Relaxed structures: AgMnInTe3

Biaxial strain was applied to AgMnInTe3 in the (100) plane. Positive strain is tensile. Indices refer to the conventional cell of the ordered crystal (P1). The atoms and the rest of the lattice relaxed, so that the only stress is the imposed one.

AgMnInTe3 (P1), -3% biaxial strain in the (100) plane, spin-polarized, relaxed in r2SCAN:
12
Lattice="-5.8521 2.6435 4.5309 -1.6438 7.4559 0.0886 -5.8094 -2.6699 -4.4474" pbc="T T T"
Ag -7.466 4.763 -4.317
Te -5.828 0 -3.653
Te -8.215 3.301 -2.117
In -4.074 0.421 -1.444
In -10.727 4.135 -1.358
Te -4.068 3.109 -0.708
Te -10.721 6.824 -0.622
Ag -6.666 3.692 0.128
Te -6.672 6.385 0.881
Mn -2.542 3.424 1.514
Mn -9.194 7.138 1.6
Te -7.415 2.23 2.328

AgMnInTe3 (P1), -3% biaxial strain in the (100) plane, spin-polarized, relaxed in PBEsol:
12
Lattice="-5.746 2.6129 4.4723 -1.6289 7.3421 0.0845 -5.6928 -2.6133 -4.3905" pbc="T T T"
Ag -7.319 4.703 -4.262
Te -5.766 -0.001 -3.61
Te -8.033 3.243 -2.099
In -4.006 0.429 -1.431
In -10.539 4.1 -1.348
Te -3.97 3.113 -0.692
Te -10.503 6.784 -0.609
Ag -6.532 3.645 0.127
Te -6.607 6.283 0.864
Mn -2.519 3.369 1.498
Mn -9.053 7.04 1.581
Te -7.245 2.185 2.29

AgMnInTe3 (P1), -1.5% biaxial strain in the (100) plane, spin-polarized, relaxed in r2SCAN:
12
Lattice="-5.9268 2.6619 4.421 -1.6696 7.5716 0.0484 -5.9154 -2.6883 -4.376" pbc="T T T"
Ag -7.59 4.884 -4.307
Te -5.937 0.017 -3.608
Te -8.372 3.362 -2.14
In -4.134 0.438 -1.437
In -10.89 4.21 -1.39
Te -4.143 3.138 -0.701
Te -10.899 6.91 -0.654
Ag -6.761 3.773 0.067
Te -6.777 6.478 0.814
Mn -2.558 3.469 1.488
Mn -9.313 7.242 1.534
Te -7.543 2.252 2.234

AgMnInTe3 (P1), -1.5% biaxial strain in the (100) plane, spin-polarized, relaxed in PBEsol:
12
Lattice="-5.8181 2.631 4.3593 -1.6544 7.456 0.0438 -5.7979 -2.631 -4.3185" pbc="T T T"
Ag -7.448 4.824 -4.259
Te -5.87 0.013 -3.562
Te -8.189 3.305 -2.131
In -4.062 0.447 -1.42
In -10.697 4.175 -1.378
Te -4.048 3.142 -0.68
Te -10.683 6.87 -0.638
Ag -6.631 3.727 0.058
Te -6.708 6.372 0.798
Mn -2.528 3.412 1.472
Mn -9.163 7.14 1.514
Te -7.372 2.208 2.186

AgMnInTe3 (P1), +1.5% biaxial strain in the (100) plane, spin-polarized, relaxed in r2SCAN:
12
Lattice="-6.072 2.6925 4.1875 -1.7205 7.8022 -0.054 -6.1308 -2.7197 -4.2389" pbc="T T T"
Te -6.155 0.059 -3.536
Mn -8.726 0.842 -2.825
Te -8.683 3.484 -2.201
In -11.22 4.362 -1.488
In -4.259 0.475 -1.435
Te -11.251 7.09 -0.764
Te -4.289 3.203 -0.711
Ag -12.188 0.007 -0.06
Ag -6.947 3.922 -0.062
Te -6.986 6.667 0.651
Mn -9.557 7.449 1.362
Te -7.794 2.289 2.039

AgMnInTe3 (P1), +1.5% biaxial strain in the (100) plane, spin-polarized, relaxed in PBEsol:
12
Lattice="-5.963 2.6644 4.1259 -1.7048 7.6831 -0.0511 -6.0068 -2.6643 -4.1737" pbc="T T T"
Te -6.082 0.048 -3.479
Mn -8.566 0.843 -2.778
Te -8.493 3.424 -2.18
In -11.018 4.324 -1.459
In -4.181 0.482 -1.41
Te -4.2 3.206 -0.686
Te -11.038 7.047 -0.735
Ag -11.948 0.035 -0.059
Ag -6.816 3.877 -0.061
Te -6.912 6.554 0.645
Mn -9.396 7.349 1.346
Te -7.619 2.247 1.995

AgMnInTe3 (P1), +3% biaxial strain in the (100) plane, spin-polarized, relaxed in r2SCAN:
12
Lattice="-6.1415 2.7028 4.0644 -1.7462 7.9179 -0.1152 -6.2419 -2.73 -4.1726" pbc="T T T"
Te -6.266 0.088 -3.506
Mn -8.859 0.877 -2.804
Te -8.839 3.548 -2.238
In -11.388 4.44 -1.55
In -4.324 0.495 -1.439
Te -11.426 7.185 -0.838
Te -4.361 3.239 -0.726
Ag -12.359 0.02 -0.127
Ag -7.04 3.992 -0.131
Te -7.089 6.763 0.555
Mn -9.682 7.552 1.257
Te -7.916 2.305 1.938

AgMnInTe3 (P1), +3% biaxial strain in the (100) plane, spin-polarized, relaxed in PBEsol:
12
Lattice="-6.0328 2.6774 4.0045 -1.7302 7.797 -0.1051 -6.1141 -2.6771 -4.1029" pbc="T T T"
Te -6.19 0.069 -3.442
Mn -8.692 0.878 -2.753
Te -8.644 3.486 -2.206
In -11.183 4.4 -1.511
In -4.244 0.501 -1.409
Te -11.213 7.14 -0.8
Te -4.274 3.242 -0.698
Ag -12.114 0.048 -0.117
Ag -6.906 3.947 -0.121
Te -7.015 6.645 0.559
Mn -9.516 7.454 1.248
Te -7.739 2.265 1.9

AgMnInTe3 (P1), +3% biaxial strain in the (100) plane, other dimensions held, spin-polarized, relaxed in r2SCAN:
12
Lattice="-6.1803 2.7589 4.3068 -1.7459 7.9175 0.0008 -6.2028 -2.7865 -4.3066" pbc="T T T"
Te -6.221 0.046 -3.571
Mn -8.84 0.847 -2.843
Te -8.819 3.522 -2.169
In -4.312 0.476 -1.437
In -11.376 4.421 -1.437
Te -4.347 3.237 -0.699
Te -11.412 7.182 -0.699
Ag -12.37 -0.004 -0.002
Ag -7.051 3.969 -0.002
Te -7.083 6.777 0.736
Mn -9.702 7.578 1.464
Te -7.934 2.336 2.137

AgMnInTe3 (P1), +3% biaxial strain in the (100) plane, other dimensions held, spin-polarized, relaxed in PBEsol:
12
Lattice="-6.0683 2.7286 4.2448 -1.73 7.7966 -0.0001 -6.0784 -2.7285 -4.2449" pbc="T T T"
Te -6.149 0.029 -3.52
Mn -8.677 0.852 -2.802
Te -8.621 3.468 -2.152
In -4.237 0.481 -1.415
In -11.175 4.38 -1.415
Te -4.261 3.242 -0.678
Te -11.199 7.14 -0.678
Ag -12.124 0.024 -0.004
Ag -6.916 3.923 -0.004
Te -7.009 6.655 0.725
Mn -9.537 7.479 1.443
Te -7.751 2.298 2.093
